Relaxed structures: Im-3m Ta(110) on C2/m Al2O3(100)

6 cells of Ta(110) on 3 of Al2O3(100), with [1-1-1] along [010]; the film is strained by +4.3% and +1.8% in the plane and −3.3% along its normal. The learned potential PET-MAD placed the film on the substrate, for up to three pairs of terminations. DFT then relaxed up to 6 Å on each side of the interface, with the rest of the substrate held and the rest of the film rigid, and the same atoms of each slab alone.

The interface (Al48O72Ta30), relaxed in r2SCAN+rVV10:
150
Lattice="2.9028 0 0 0 16.8291 0 0 0 46.08" pbc="T T F"
O 1.452 1.139 6.974
O 1.451 4.311 6.999
O 1.452 6.749 6.974
O 1.451 9.92 6.999
O 1.452 12.358 6.974
O 1.451 15.53 6.999
Al 0 5.534 7.233
Al 0 11.144 7.233
Al 0 16.753 7.233
Al 1.452 2.719 7.813
Al 1.452 8.329 7.813
Al 1.452 13.938 7.813
O 0.001 2.703 8.828
O 0.001 8.312 8.828
O 0.001 13.922 8.828
O 0.001 5.559 9.052
O 0.001 11.168 9.052
O 0.001 16.778 9.052
Al 1.452 5.522 10.018
Al 1.452 11.132 10.018
Al 1.452 16.742 10.018
Al 0.001 2.798 10.709
Al 0.001 8.408 10.709
Al 0.001 14.018 10.709
O 1.452 3.965 10.802
O 1.452 9.575 10.802
O 1.452 15.184 10.802
O 1.452 1.454 10.907
O 1.452 7.064 10.907
O 1.452 12.674 10.907
O 0 2.636 12.655
O 0 8.245 12.655
O 0 13.855 12.655
O 0 0.106 12.784
Al 1.451 1.284 12.825
O 0 5.715 12.784
Al 1.451 6.894 12.825
O 0 11.325 12.784
Al 1.451 12.503 12.825
Al 0 4.162 13.594
Al 0 9.772 13.594
Al 0 15.382 13.594
O 1.451 4.113 14.575
O 1.451 9.723 14.575
O 1.451 15.332 14.575
O 1.451 1.406 14.684
O 1.451 7.016 14.684
O 1.451 12.625 14.684
Al 0 1.357 15.666
Al 0 6.966 15.666
Al 0 12.576 15.666
Al 1.451 4.235 16.434
Al 1.451 9.845 16.434
Al 1.451 15.454 16.434
O 0 5.413 16.476
O 0 11.023 16.476
O 0 16.632 16.476
O 0 2.883 16.604
O 0 8.493 16.604
O 0 14.102 16.604
O 1.451 4.061 18.357
O 1.451 9.671 18.357
O 1.451 15.28 18.357
O 1.451 1.531 18.485
Al 0 2.709 18.527
O 1.451 7.141 18.485
Al 0 8.319 18.527
O 1.451 12.75 18.485
Al 0 13.928 18.527
Al 1.451 5.587 19.295
Al 1.451 11.197 19.295
Al 1.451 16.807 19.295
O 0 5.538 20.277
O 0 11.148 20.277
O 0 16.757 20.277
O 0 2.831 20.386
O 0 8.441 20.386
O 0 14.051 20.386
Al 1.451 2.782 21.368
Al 1.451 8.392 21.368
Al 1.451 14.001 21.368
Al 0 0.05 22.136
Al 0 5.66 22.136
Al 0 11.27 22.136
O 1.451 1.228 22.178
O 1.451 6.838 22.178
O 1.451 12.448 22.178
O 1.451 4.308 22.306
O 1.451 9.918 22.306
O 1.451 15.528 22.306
O 2.894 5.488 24.066
O 0.009 11.096 24.067
O 0.003 16.702 24.066
O 0 2.959 24.188
Al 1.45 4.132 24.242
O 2.89 8.556 24.186
Al 1.444 9.735 24.228
O 0.016 14.169 24.171
Al 1.463 15.346 24.233
Al 0.001 1.404 24.998
Al 2.861 7.008 25.01
Al 0.043 12.628 25.001
O 1.452 1.369 25.973
O 1.408 6.961 25.997
O 1.497 12.617 25.989
O 1.454 4.258 26.108
O 1.447 9.847 26.081
O 1.457 15.426 26.098
Al 0.001 4.229 27.102
Al 2.899 9.823 27.062
Al 0.007 15.411 27.089
Al 1.453 1.397 27.843
O 2.847 0.136 27.917
O 0.057 2.654 27.889
Al 1.371 7.054 27.866
O 2.82 8.259 27.861
O 0.082 11.375 27.888
Al 1.532 12.587 27.86
O 0.048 13.898 28.009
O 2.864 5.731 28.05
Ta 2.56 0.054 30.199
Ta 0.335 2.748 30.193
Ta 1.466 5.557 30.239
Ta 2.644 8.429 30.18
Ta 0.255 11.206 30.174
Ta 1.42 14.065 30.26
Ta 1.444 1.401 32.437
Ta 2.407 4.194 32.43
Ta 0.513 6.995 32.408
Ta 1.443 9.81 32.41
Ta 2.375 12.626 32.416
Ta 0.483 15.432 32.435
Ta 0.477 2.8 34.66
Ta 1.445 5.605 34.66
Ta 2.413 8.41 34.66
Ta 0.477 11.215 34.66
Ta 1.445 14.019 34.66
Ta 2.413 16.824 34.66
Ta 1.45 1.4 36.959
Ta 2.418 4.205 36.959
Ta 0.483 7.009 36.959
Ta 1.45 9.814 36.959
Ta 2.418 12.619 36.959
Ta 0.483 15.424 36.959
Ta 2.425 -0.001 39.079
Ta 0.489 2.804 39.079
Ta 1.457 5.608 39.079
Ta 2.425 8.413 39.079
Ta 0.489 11.218 39.079
Ta 1.457 14.023 39.079

The strained slab of Im-3m Ta(110) alone (Ta30), relaxed in r2SCAN+rVV10:
30
Lattice="2.9028 0 0 0 16.8291 0 0 0 22.4" pbc="T T F"
Ta 0.481 2.798 6.795
Ta 1.448 5.603 6.795
Ta 2.416 8.407 6.795
Ta 0.481 11.212 6.795
Ta 1.448 14.017 6.795
Ta 2.416 16.821 6.795
Ta 1.448 1.395 8.939
Ta 2.415 4.2 8.939
Ta 0.48 7.004 8.939
Ta 1.448 9.809 8.939
Ta 2.415 12.614 8.939
Ta 0.48 15.419 8.939
Ta 0.479 2.796 11.2
Ta 1.446 5.601 11.2
Ta 2.414 8.406 11.2
Ta 0.479 11.211 11.2
Ta 1.446 14.016 11.2
Ta 2.414 16.821 11.2
Ta 1.452 1.396 13.499
Ta 2.419 4.201 13.499
Ta 0.484 7.006 13.499
Ta 1.452 9.811 13.499
Ta 2.419 12.616 13.499
Ta 0.484 15.42 13.499
Ta 0.491 2.8 15.619
Ta 1.459 5.605 15.619
Ta 2.426 8.41 15.619
Ta 0.491 11.215 15.619
Ta 1.459 14.019 15.619
Ta 2.426 16.824 15.619
